Relaxed surfaces of KLi5Nb6O12 (P31m)

Miller indices refer to the conventional cell with roughly a = 5.0 Å, c = 22.1 Å. A slab's termination, or an adsorbate's site, needn't be the most stable one. Unless it was free, the lattice is the bulk crystal's, which may come from another functional.

A (11-22) slab (10 K, 50 Li, 60 Nb and 120 O atoms), relaxed in r2SCAN with the first 78 atoms held:
240
Lattice="8.7623 0 0 0 22.755 0 0 0 27.8066" pbc="T T F"
O 0 7.732 11.951
O 2.921 7.732 11.951
O 5.842 7.732 11.951
O 1.461 18.454 12.101
O 4.381 18.454 12.1
O 7.301 18.454 12.101
Li 4.381 1.598 12.485
Nb 1.46 9.216 12.478
Nb 4.381 9.216 12.478
Nb 7.302 9.216 12.478
Nb 0 19.938 12.625
Nb 2.923 19.939 12.628
Nb 5.84 19.939 12.628
Li 0 11.979 12.712
Li 2.921 11.979 12.712
Li 5.842 11.979 12.712
K 1.46 0.429 12.752
K 7.302 0.429 12.752
Nb 0 3.946 12.804
Nb 2.911 3.95 12.819
Nb 5.851 3.95 12.819
Nb 1.46 14.67 12.964
Nb 4.381 14.67 12.964
Nb 7.302 14.67 12.964
O 1.457 5.412 13.347
O 4.381 5.411 13.342
O 7.305 5.412 13.347
O 0 16.133 13.495
O 2.921 16.133 13.495
O 5.842 16.133 13.495
O 1.46 10.866 13.831
O 4.381 10.866 13.831
O 7.302 10.866 13.831
O 1.428 2.85 13.948
O 4.381 2.838 13.894
O 7.334 2.85 13.948
Li 0 6.895 13.872
Li 2.921 6.902 13.87
Li 5.842 6.902 13.87
Li 1.46 17.621 14.02
Li 4.381 17.62 14.02
Li 7.302 17.621 14.02
O 0 21.577 14.003
O 2.938 21.57 13.974
O 5.824 21.57 13.974
O 0 13.562 14.081
O 2.921 13.562 14.081
O 5.842 13.562 14.081
O 1.461 8.295 14.417
O 4.381 8.295 14.417
O 7.302 8.295 14.417
O 0 19.016 14.566
O 2.92 19.016 14.567
O 5.842 19.016 14.567
Nb 0 9.778 14.944
Nb 2.921 9.778 14.944
Nb 5.841 9.778 14.944
Li 0 2.161 14.951
Nb 1.458 20.501 15.094
Nb 4.381 20.5 15.091
Nb 7.304 20.501 15.094
K 2.921 0.991 15.218
K 5.842 0.991 15.218
Li 1.46 12.542 15.179
Li 4.381 12.542 15.179
Li 7.302 12.542 15.179
Nb 1.47 4.512 15.285
Nb 4.381 4.508 15.27
Nb 7.293 4.512 15.285
Nb 0 15.232 15.43
Nb 2.921 15.232 15.43
Nb 5.842 15.232 15.43
O 0 5.973 15.808
O 2.924 5.974 15.813
O 5.839 5.974 15.813
O 1.46 16.696 15.961
O 4.381 16.696 15.961
O 7.302 16.696 15.961
K 1.755 21.279 7.144
K 7.008 21.279 7.144
Nb 0 2.937 7.901
Nb 2.918 2.923 7.94
Nb 5.844 2.923 7.94
Nb 1.46 13.631 8.105
Nb 4.381 13.63 8.105
Nb 7.302 13.631 8.105
Li 0 10.746 8.209
Li 2.921 10.746 8.209
Li 5.842 10.746 8.209
O 1.463 4.374 8.432
O 4.381 4.365 8.429
O 7.3 4.374 8.432
O 0 15.067 8.583
O 2.921 15.066 8.583
O 5.841 15.066 8.583
O 1.422 1.747 8.923
O 7.341 1.747 8.923
O 4.381 1.789 8.902
O 1.46 9.766 9
O 4.381 9.766 9
O 7.302 9.766 9
O 0 20.403 9.015
Li 0 5.805 9.084
Li 2.915 5.812 9.085
Li 5.848 5.812 9.085
O 0 12.444 9.131
O 2.921 12.444 9.131
O 5.842 12.444 9.131
O 2.925 20.331 9.067
O 5.838 20.331 9.067
Li 1.463 16.57 9.291
Li 4.381 16.561 9.29
Li 7.299 16.57 9.291
O 1.46 7.2 9.585
O 4.381 7.2 9.584
O 7.302 7.2 9.585
O 0 17.896 9.736
Li 0 0.958 9.832
O 2.914 17.875 9.757
O 5.849 17.875 9.757
Nb 0 8.625 10.016
Nb 2.921 8.625 10.016
Nb 5.841 8.625 10.016
K 2.887 22.632 10.028
K 5.876 22.632 10.028
Nb 4.381 19.334 10.126
Nb 1.455 19.359 10.13
Nb 7.307 19.359 10.13
Nb 1.468 3.386 10.343
Nb 4.381 3.397 10.336
Nb 7.294 3.386 10.343
Li 1.46 11.383 10.327
Li 4.381 11.383 10.328
Li 7.302 11.383 10.327
Nb 0 14.114 10.508
Nb 2.921 14.114 10.508
Nb 5.842 14.114 10.508
O 0 4.845 10.887
O 2.919 4.854 10.897
O 5.843 4.854 10.897
O 1.459 15.561 11.046
O 4.381 15.559 11.047
O 7.303 15.561 11.046
O 0 2.251 11.39
Li 1.462 6.312 11.418
Li 4.381 6.309 11.419
Li 7.3 6.312 11.418
O 0 10.284 11.358
O 2.921 10.284 11.358
O 5.842 10.284 11.358
O 2.952 2.275 11.471
O 5.81 2.275 11.471
O 1.456 20.962 11.488
O 4.381 20.966 11.488
O 7.306 20.962 11.488
O 1.46 12.994 11.613
O 4.381 12.994 11.613
O 7.302 12.994 11.613
Li 0 17.089 11.581
Li 2.918 17.086 11.584
Li 5.844 17.086 11.584
Li 1.473 7.399 16.327
Li 4.381 7.383 16.328
Li 7.289 7.399 16.327
O 0 11.413 16.285
O 2.921 11.412 16.286
O 5.841 11.412 16.286
O 0 3.426 16.384
O 2.947 3.443 16.449
O 5.815 3.443 16.449
O 1.46 14.158 16.528
O 4.381 14.158 16.528
O 7.302 14.158 16.528
Li 0 18.091 16.476
Li 2.922 18.09 16.474
Li 5.84 18.09 16.474
O 1.456 22.116 16.529
O 4.381 22.109 16.532
O 7.306 22.116 16.529
O 0 8.879 16.849
O 2.921 8.877 16.85
O 5.841 8.877 16.85
O 1.457 19.591 17.014
O 4.381 19.586 17.012
O 7.305 19.591 17.014
Nb 1.46 10.329 17.386
Nb 4.381 10.328 17.386
Nb 7.302 10.329 17.386
Li 4.381 2.778 17.532
Nb 0 21.032 17.572
Nb 2.921 21.017 17.581
Nb 5.841 21.017 17.581
Nb 0 5.138 17.727
Nb 2.916 5.124 17.794
Nb 5.846 5.124 17.794
Li 0 13.164 17.829
Li 2.921 13.164 17.829
Li 5.842 13.164 17.829
Nb 1.46 15.801 17.931
Nb 4.381 15.801 17.93
Nb 7.302 15.801 17.931
K 1.604 1.706 18.141
K 7.158 1.706 18.141
O 1.455 6.595 18.139
O 4.381 6.569 18.148
O 7.308 6.595 18.139
O 2.921 17.25 18.311
O 5.842 17.25 18.311
O 0 17.25 18.312
Li 0 7.911 18.633
Li 2.913 7.917 18.643
Li 5.849 7.917 18.643
O 1.461 11.941 18.749
O 4.381 11.94 18.749
O 7.302 11.941 18.749
O 4.381 4.069 18.753
O 0 14.773 18.821
O 2.921 14.772 18.821
O 5.842 14.772 18.821
Li 1.459 18.548 18.789
Li 4.381 18.545 18.793
Li 7.303 18.548 18.789
O 1.377 4.147 18.875
O 7.385 4.147 18.875
O 2.93 22.532 19.138
O 5.833 22.532 19.138
O 0 22.575 19.151
O 1.46 9.383 19.313
O 4.381 9.382 19.312
O 7.302 9.383 19.313
O 0 19.996 19.479
O 2.92 19.988 19.487
O 5.842 19.988 19.487
Nb 0 10.83 19.761
Nb 2.921 10.83 19.761
Nb 5.841 10.83 19.761
Nb 1.46 21.377 20.019
Nb 4.381 21.379 20.015
Nb 7.302 21.377 20.019
Li 0 3.917 20.076

A (10-13) slab (6 K, 30 Li, 36 Nb and 72 O atoms), relaxed in r2SCAN with the first 57 atoms held:
144
Lattice="5.0589 0 0 2.5295 25.7866 0 0 0 27.9265" pbc="T T F"
Nb 5.907 21.161 11.806
Nb 1.686 1.35 11.941
Li 5.059 24.179 11.886
Li 2.529 4.368 12.031
Nb 3.373 7.321 12.084
Li 2.529 10.339 12.174
Nb 1.687 13.294 12.225
O 6.764 19.266 12.408
O 4.218 22.293 12.463
O 3.372 25.249 12.52
O 3.373 2.476 12.608
O 4.216 5.433 12.663
O 1.686 8.447 12.751
O 5.902 11.405 12.805
O 3.363 14.414 12.87
Nb 3.378 20.426 13.047
Li 2.529 23.441 13.146
Nb 4.216 0.606 13.197
Li 2.529 17.768 13.181
Li 5.059 3.623 13.288
Nb 0.843 6.577 13.34
Li 5.059 9.594 13.43
Nb 4.217 12.548 13.485
O 4.179 18.538 13.637
O 6.747 21.546 13.724
K 5.059 15.992 13.826
O 5.902 24.504 13.777
O 0.843 1.731 13.864
O 1.686 4.689 13.919
O 4.216 7.703 14.007
O 3.372 10.66 14.062
O 5.892 13.652 14.157
Nb 5.891 19.677 14.311
Li 5.059 22.697 14.403
Li 2.529 2.879 14.544
Nb 4.216 25.648 14.454
Nb 3.373 5.833 14.597
Li 2.529 8.851 14.687
Nb 1.684 11.805 14.74
O 6.764 17.81 14.866
O 4.212 20.803 14.978
O 3.373 23.76 15.033
O 3.373 0.987 15.121
K 2.529 15.248 15.082
O 4.216 3.945 15.176
O 1.686 6.958 15.263
O 5.902 9.916 15.319
O 3.393 12.916 15.398
Nb 3.378 18.928 15.576
Li 2.529 21.946 15.656
Nb 6.745 24.904 15.71
Li 5.059 2.135 15.801
Nb 0.843 5.088 15.853
Li 5.059 8.106 15.943
Nb 4.217 11.061 15.995
O 4.234 17.033 16.177
O 6.747 20.06 16.232
O 5.825 14.749 7.873
K 2.229 18.646 7.994
Li 4.642 12.406 8.554
Nb 4.477 15.833 8.639
O 4.728 17.744 8.56
O 4.356 21.345 8.621
O 3.167 1.539 8.824
O 1.825 7.752 9.032
O 3.93 10.6 8.982
O 3.383 13.744 9.046
Li 4.809 19.654 9.29
Nb 5.694 22.499 9.372
Nb 1.857 2.718 9.536
Li 4.907 25.681 9.491
Li 2.687 6.017 9.578
Nb 3.264 8.944 9.641
Nb 1.671 14.742 9.72
Li 2.505 11.726 9.801
O 6.698 20.744 9.904
O 4.365 23.832 9.949
O 0.834 0.926 10.08
O 3.197 4.052 10.084
O 4.231 7.05 10.128
O 5.887 12.889 10.245
O 3.256 15.938 10.3
O 1.724 9.913 10.422
Nb 3.304 21.897 10.45
Nb 4.252 2.093 10.597
Li 2.685 24.835 10.711
Li 4.871 5.035 10.844
Nb 0.888 8.068 10.842
Li 5.072 11.023 10.868
Nb 4.201 14.062 10.96
O 4.203 20.082 11.122
K 5.124 17.659 11.21
O 6.76 23.026 11.175
O 3.396 0.208 11.273
O 0.81 3.217 11.333
O 1.678 6.186 11.402
O 4.246 9.201 11.485
O 3.377 12.161 11.553
O 5.926 15.138 11.608
O 5.919 23.034 16.323
O 0.847 0.266 16.367
O 1.695 3.203 16.447
O 4.206 6.23 16.524
O 3.337 9.168 16.607
O 5.918 12.129 16.669
Nb 5.908 18.187 16.783
Li 5.091 15.494 16.947
Li 5.012 21.191 16.902
Nb 4.216 24.178 16.935
Li 2.593 1.382 17.037
Nb 3.389 4.366 17.095
Li 2.338 7.368 17.089
Nb 1.716 10.299 17.318
O 1.69 16.317 17.407
O 4.199 19.322 17.493
O 3.339 22.313 17.572
O 5.926 25.328 17.622
O 4.252 2.494 17.716
O 1.69 5.495 17.75
O 5.73 8.339 17.813
K 2.488 13.735 17.826
O 3.381 11.377 17.937
Li 2.349 20.467 18.038
Li 0.135 0.666 18.185
Nb 3.334 17.423 18.162
Li 5.204 6.471 18.325
Nb 6.783 23.445 18.313
Nb 0.879 3.623 18.38
Nb 4.4 9.643 18.421
O 4.496 15.454 18.672
O 6.75 18.606 18.666
O 5.724 21.514 18.818
O 3.369 24.626 18.804
O 1.897 1.742 18.997
O 4.288 4.746 18.984
O 5.746 10.702 19.215
Nb 5.772 16.816 19.25
Li 5.193 19.63 19.25
Nb 4.375 22.844 19.369
Li 4.932 25.657 19.398
Nb 3.303 2.997 19.519
K 4.739 12.894 19.941
O 4.426 17.976 19.931
O 5.697 24.014 20.078

A (2-1-12) slab (10 K, 50 Li, 60 Nb and 120 O atoms), relaxed in r2SCAN with the first 81 atoms held:
240
Lattice="8.7623 0 0 0 22.755 0 0 0 27.8063" pbc="T T F"
O 1.443 19.513 11.682
O 4.381 19.506 11.711
O 7.319 19.513 11.682
O 0 8.804 11.845
O 2.921 8.804 11.845
O 5.842 8.804 11.845
Nb 0 18.064 12.225
Nb 2.923 18.064 12.228
Nb 5.84 18.064 12.228
Nb 1.46 7.341 12.376
Nb 4.381 7.341 12.376
Nb 7.302 7.341 12.376
Li 1.46 15.372 12.478
Li 4.381 15.371 12.478
Li 7.302 15.372 12.478
Li 0 4.646 12.626
Li 2.921 4.652 12.628
Li 5.842 4.652 12.628
Nb 0 12.608 12.712
Nb 2.921 12.608 12.712
Nb 5.842 12.608 12.712
Nb 1.47 1.885 12.867
Nb 4.381 1.889 12.851
Nb 7.293 1.885 12.867
O 1.46 11.125 13.239
O 4.381 11.125 13.239
O 7.302 11.125 13.239
O 0 0.417 13.354
O 2.953 0.405 13.408
O 5.809 0.405 13.408
O 0 16.392 13.575
O 2.92 16.392 13.575
O 5.842 16.392 13.575
O 1.461 5.67 13.725
O 4.381 5.67 13.725
O 7.302 5.67 13.725
K 1.46 20.935 13.746
K 7.302 20.935 13.746
Li 0 9.73 13.786
Li 2.921 9.73 13.786
Li 5.842 9.73 13.786
O 1.46 13.696 13.825
O 4.381 13.696 13.825
O 7.302 13.696 13.825
O 0 2.976 13.971
O 2.924 2.974 13.977
O 5.839 2.974 13.977
Li 4.381 22.104 14.013
O 2.938 18.95 14.148
O 5.824 18.95 14.148
O 0 18.944 14.178
O 1.46 8.242 14.311
O 4.381 8.242 14.311
O 7.302 8.242 14.311
Nb 1.458 17.501 14.694
Nb 4.381 17.502 14.691
Nb 7.304 17.501 14.694
Nb 0 6.779 14.842
Nb 2.921 6.779 14.842
Nb 5.841 6.779 14.842
Li 0 14.809 14.944
Li 2.921 14.81 14.944
Li 5.842 14.81 14.944
Li 1.46 4.09 15.094
Li 4.381 4.083 15.092
Li 7.302 4.09 15.094
Nb 1.46 12.046 15.179
Nb 4.381 12.046 15.179
Nb 7.302 12.046 15.179
Nb 0 1.326 15.318
Nb 2.911 1.323 15.333
Nb 5.851 1.323 15.333
O 0 10.563 15.705
O 2.921 10.563 15.705
O 5.842 10.563 15.705
O 4.381 22.61 15.82
O 1.428 22.598 15.874
O 7.334 22.598 15.874
O 1.461 15.83 16.042
O 4.381 15.83 16.041
O 7.301 15.83 16.042
Nb 0 13.673 7.894
Nb 2.921 13.675 7.895
Nb 5.841 13.675 7.895
Nb 1.459 2.98 8.023
Nb 4.381 3.022 8.009
Nb 7.303 2.98 8.023
K 1.605 21.908 7.977
K 7.158 21.908 7.977
O 1.461 12.235 8.339
O 4.381 12.235 8.339
O 7.302 12.235 8.339
O 0 1.53 8.388
O 2.955 1.508 8.412
O 5.807 1.508 8.412
O 0 17.722 8.811
O 2.911 17.677 8.833
O 5.851 17.677 8.833
O 1.459 14.785 8.898
O 4.381 14.784 8.899
O 7.304 14.785 8.898
Li 4.381 0.453 8.993
O 1.46 6.9 8.979
O 4.381 6.897 8.981
O 7.302 6.9 8.979
Li 0 10.703 9
Li 2.92 10.703 9
Li 5.842 10.703 9
O 0 4.064 9.058
O 2.914 4.071 9.076
O 5.848 4.071 9.076
O 2.926 20.12 9.232
O 5.836 20.12 9.232
O 0 20.197 9.281
O 1.46 9.389 9.49
O 4.381 9.388 9.49
O 7.302 9.389 9.49
Nb 1.457 18.747 9.703
Nb 4.381 18.721 9.685
Nb 7.305 18.747 9.703
Li 0 16.081 9.8
Li 2.915 16.06 9.824
Li 5.847 16.06 9.824
Nb 0 7.928 9.874
Nb 2.921 7.927 9.874
Nb 5.842 7.927 9.874
Li 1.465 5.293 9.973
Li 4.381 5.293 9.987
Li 7.298 5.293 9.973
Nb 1.46 13.166 10.271
Nb 4.381 13.166 10.271
Nb 7.302 13.166 10.271
Nb 0 2.437 10.385
Nb 2.908 2.43 10.395
Nb 5.854 2.43 10.395
O 0 11.716 10.8
O 2.921 11.717 10.799
O 5.842 11.717 10.799
O 1.429 0.979 10.939
O 4.381 0.983 10.876
O 7.333 0.979 10.939
O 1.456 17.022 11.1
O 4.381 17.017 11.103
O 7.307 17.022 11.1
K 2.865 21.582 11.202
K 5.898 21.582 11.202
O 0 6.269 11.274
O 2.921 6.269 11.275
O 5.842 6.269 11.275
Li 1.46 10.194 11.314
Li 4.381 10.194 11.314
Li 7.302 10.194 11.314
Li 0 22.582 11.316
O 0 14.244 11.375
O 2.92 14.246 11.374
O 5.842 14.246 11.374
O 1.461 3.509 11.515
O 4.381 3.506 11.504
O 7.302 3.509 11.515
O 0 5.103 16.19
O 2.92 5.104 16.19
O 5.843 5.104 16.19
Li 1.461 9.136 16.225
Li 4.381 9.136 16.225
Li 7.302 9.136 16.225
O 0 13.108 16.301
O 2.921 13.108 16.302
O 5.842 13.108 16.302
K 2.892 20.388 16.35
K 5.87 20.388 16.35
O 4.381 2.402 16.429
O 1.452 2.379 16.459
O 7.31 2.379 16.459
Li 0 21.504 16.495
O 4.381 18.348 16.653
O 1.446 18.364 16.669
O 7.316 18.364 16.669
O 0 7.687 16.76
O 2.921 7.687 16.76
O 5.842 7.687 16.76
Nb 0 16.943 17.171
Nb 2.92 16.934 17.172
Nb 5.842 16.934 17.172
Nb 1.46 6.228 17.298
Nb 4.381 6.228 17.297
Nb 7.302 6.228 17.298
Li 1.456 14.197 17.318
Li 4.381 14.193 17.319
Li 7.306 14.197 17.318
Li 0 3.51 17.484
Li 2.913 3.523 17.492
Li 5.849 3.523 17.492
Nb 0 11.44 17.637
Nb 2.921 11.44 17.637
Nb 5.842 11.44 17.637
Nb 1.466 0.729 17.827
Nb 7.296 0.729 17.827
Nb 4.381 0.781 17.781
O 1.461 10.014 18.065
O 4.381 10.014 18.065
O 7.302 10.014 18.065
O 0 22.03 18.243
O 2.979 22.095 18.38
O 5.783 22.095 18.38
O 0 15.217 18.489
O 2.922 15.217 18.505
O 5.84 15.217 18.505
Li 0 8.63 18.566
Li 2.921 8.63 18.566
Li 5.842 8.63 18.566
O 1.458 4.554 18.652
O 4.381 4.558 18.652
O 7.304 4.554 18.652
O 1.46 12.57 18.661
O 4.381 12.57 18.663
O 7.302 12.57 18.661
O 0 1.856 18.829
O 2.926 1.906 18.808
O 5.837 1.906 18.808
O 1.46 7.191 19.219
O 4.381 7.192 19.218
O 7.302 7.191 19.219
O 0 17.789 19.243
O 2.935 17.765 19.2
O 5.827 17.765 19.2
K 1.548 19.878 19.182
K 7.215 19.878 19.182
Li 4.381 21.32 19.228
Li 0 13.528 19.452
Li 2.917 13.521 19.452
Li 5.846 13.521 19.452
Li 1.462 2.892 19.617
Li 4.381 2.9 19.62
Li 7.3 2.892 19.617
Nb 1.455 16.331 19.579
Nb 4.381 16.347 19.567
Nb 7.307 16.331 19.579
Nb 0 5.738 19.697
Nb 2.92 5.739 19.696
Nb 5.842 5.739 19.696

A (11-21) slab (10 K, 50 Li, 60 Nb and 120 O atoms), relaxed in r2SCAN with the first 111 atoms held:
240
Lattice="8.7623 0 0 -4.3812 22.3293 0 0 0 29.718" pbc="T T F"
O 0 10.691 12.079
O 2.921 10.691 12.079
O 5.842 10.691 12.079
Li 4.381 1.915 12.231
O -1.46 15.963 12.326
O 1.46 15.963 12.326
O 4.381 15.963 12.326
K 1.46 0.724 12.366
K 7.302 0.724 12.366
O 0 8.071 12.377
O 2.921 8.071 12.378
O 5.842 8.071 12.378
O -1.46 13.343 12.625
O 1.46 13.343 12.625
O 4.381 13.343 12.625
Nb 0 4.213 12.806
Nb 2.911 4.215 12.822
Nb 5.851 4.215 12.822
Li -2.921 17.384 13.013
Li 0 17.383 13.013
Li 2.921 17.384 13.013
Nb -1.46 9.487 13.065
Nb 1.46 9.487 13.065
Nb 4.381 9.487 13.065
O -1.443 21.314 13.403
O 1.443 21.314 13.403
O 4.381 21.318 13.433
O 1.457 5.611 13.508
O 4.381 5.61 13.503
O 7.305 5.611 13.508
Li 0 12.208 13.603
Li 2.921 12.208 13.603
Li 5.842 12.208 13.603
O -1.461 18.71 13.711
O 1.461 18.71 13.711
O 4.381 18.71 13.71
O 1.428 2.998 13.823
O 4.381 2.991 13.768
O 7.334 2.998 13.823
Nb -1.46 14.854 14.15
Nb 1.46 14.854 14.15
Nb 4.381 14.854 14.15
Li 0 7.027 14.194
Li 2.921 7.033 14.193
Li 5.842 7.033 14.193
Nb -2.923 20.128 14.398
Nb 0 20.127 14.395
Nb 2.923 20.128 14.398
O -1.46 10.978 14.592
O 1.46 10.978 14.592
O 4.381 10.978 14.592
Li 0 2.202 14.744
O -2.921 16.25 14.839
O 0 16.25 14.839
O 2.921 16.25 14.839
K 2.921 1.01 14.88
K 5.842 1.01 14.88
O -1.461 8.357 14.891
O 1.461 8.357 14.891
O 4.381 8.357 14.89
O 0 13.629 15.138
O 2.921 13.629 15.138
O 5.842 13.629 15.138
Nb 1.47 4.502 15.336
Nb 4.381 4.5 15.32
Nb 7.293 4.502 15.336
Li -1.46 17.671 15.526
Li 1.46 17.671 15.526
Li 4.381 17.67 15.526
Nb 0 9.773 15.578
Nb 2.921 9.773 15.578
Nb 5.841 9.773 15.578
O -2.938 21.601 15.916
O 0 21.604 15.946
O 2.938 21.601 15.916
O 0 5.897 16.016
O 2.924 5.897 16.021
O 5.839 5.897 16.021
Li -1.46 12.494 16.116
Li 1.46 12.494 16.116
Li 4.381 12.494 16.116
O -2.92 18.997 16.224
O 0 18.997 16.223
O 2.92 18.997 16.224
O 0 3.278 16.281
O 2.953 3.284 16.336
O 5.809 3.284 16.336
Li 1.46 7.32 16.706
Li 4.381 7.313 16.707
Li 7.302 7.32 16.706
Nb -2.921 15.141 16.663
Nb 0 15.141 16.663
Nb 2.921 15.141 16.663
Nb -1.458 20.414 16.912
Nb 1.458 20.414 16.912
Nb 4.381 20.414 16.908
O 0 11.264 17.105
O 2.921 11.264 17.105
O 5.842 11.264 17.105
Li 4.381 2.488 17.257
K 1.46 1.297 17.393
K 7.302 1.297 17.393
O 0 8.644 17.404
O 2.921 8.644 17.404
O 5.842 8.644 17.404
O -1.46 16.536 17.353
O 1.46 16.536 17.353
O 4.381 16.536 17.353
O -1.46 13.916 17.651
O 1.46 13.916 17.651
O 4.381 13.916 17.651
Nb 0 3.748 7.864
Nb 2.92 3.71 7.89
Nb 5.842 3.71 7.89
O 1.469 5.116 8.536
O 4.381 5.096 8.522
O 7.294 5.116 8.536
O 1.426 2.436 8.731
O 4.381 2.449 8.706
O 7.336 2.436 8.731
Li 0 11.495 8.986
Li 2.921 11.494 8.986
Li 5.841 11.494 8.986
Nb -1.46 14.363 9.204
Nb 1.46 14.363 9.204
Nb 4.381 14.363 9.204
K 2.794 0.107 9.278
K 5.968 0.107 9.278
Li 0 6.479 9.323
Li 2.916 6.478 9.316
Li 5.847 6.478 9.316
Li 0 1.624 9.614
O -1.461 10.425 9.673
O 1.461 10.425 9.673
O 4.381 10.425 9.673
O -2.921 15.739 9.836
O 0 15.739 9.837
O 2.921 15.739 9.836
O -1.46 7.812 9.971
O 1.46 7.812 9.971
O 4.381 7.812 9.969
O 0 13.07 10.098
O 2.921 13.07 10.098
O 5.842 13.07 10.098
Nb 1.474 3.925 10.31
Nb 4.381 3.919 10.298
Nb 7.289 3.925 10.31
Nb 0 9.185 10.555
Nb 2.921 9.184 10.554
Nb 5.841 9.184 10.554
Li -1.463 17.186 10.689
Li 1.463 17.186 10.689
Li 4.381 17.181 10.686
O -2.927 21.006 10.939
O 0 21.039 10.922
O 2.927 21.006 10.939
O 0 5.318 11.009
O 2.924 5.321 11.017
O 5.839 5.321 11.017
O 0 2.706 11.237
Li -1.461 11.897 11.168
Li 1.461 11.897 11.168
Li 4.381 11.897 11.168
O 2.947 2.713 11.308
O 5.815 2.713 11.308
O -2.917 18.449 11.298
O 2.917 18.449 11.298
O 0 18.46 11.289
Nb 0 14.58 11.644
Nb 2.921 14.58 11.644
Nb 5.842 14.58 11.644
Li 1.462 6.728 11.684
Li 4.381 6.72 11.681
Li 7.3 6.728 11.684
Nb 4.381 19.855 11.846
Nb -1.455 19.871 11.853
Nb 1.455 19.871 11.853
Nb 0 4.808 17.828
Nb 2.915 4.782 17.882
Nb 5.847 4.782 17.882
Li -2.923 17.867 18.022
Li 0 17.868 18.023
Li 2.923 17.867 18.022
Nb -1.46 10.051 18.079
Nb 1.46 10.051 18.079
Nb 4.381 10.051 18.079
O 1.456 6.181 18.424
O 4.381 6.151 18.444
O 7.306 6.181 18.424
O -1.453 21.882 18.503
O 1.453 21.882 18.503
O 4.381 21.861 18.496
O 4.381 3.541 18.745
O -1.457 19.315 18.729
O 1.457 19.315 18.729
O 4.381 19.31 18.727
O 1.404 3.616 18.834
O 7.358 3.616 18.834
Li 0 12.828 18.812
Li 2.921 12.828 18.812
Li 5.841 12.828 18.812
Li 0 7.51 19.067
Li 2.914 7.512 19.07
Li 5.848 7.512 19.07
Nb -1.46 15.428 19.212
Nb 1.46 15.428 19.212
Nb 4.381 15.428 19.212
Nb -2.922 20.682 19.436
Nb 0 20.694 19.429
Nb 2.922 20.682 19.436
O -1.46 11.492 19.611
O 1.46 11.492 19.611
O 4.381 11.491 19.611
O -2.921 16.834 19.749
O 0 16.834 19.749
O 2.921 16.834 19.749
Li 0 3.109 19.848
O -1.46 8.878 19.88
O 1.46 8.878 19.88
O 4.381 8.877 19.879
O 0 14.314 19.99
O 2.921 14.313 19.99
O 5.842 14.313 19.99
K 2.824 1.734 20.295
K 5.938 1.734 20.295
Li -1.46 18.083 20.37
Li 1.46 18.083 20.37
Li 4.381 18.079 20.372
Nb 0 10.275 20.491
Nb 2.921 10.274 20.491
Nb 5.841 10.274 20.491
O -2.928 22.069 21.125
O 0 22.099 21.137
O 2.928 22.069 21.125
O -2.92 19.479 21.226
O 0 19.485 21.219
O 2.92 19.479 21.226
Nb -1.46 20.814 21.893
Nb 1.46 20.814 21.893
Nb 4.381 20.818 21.886
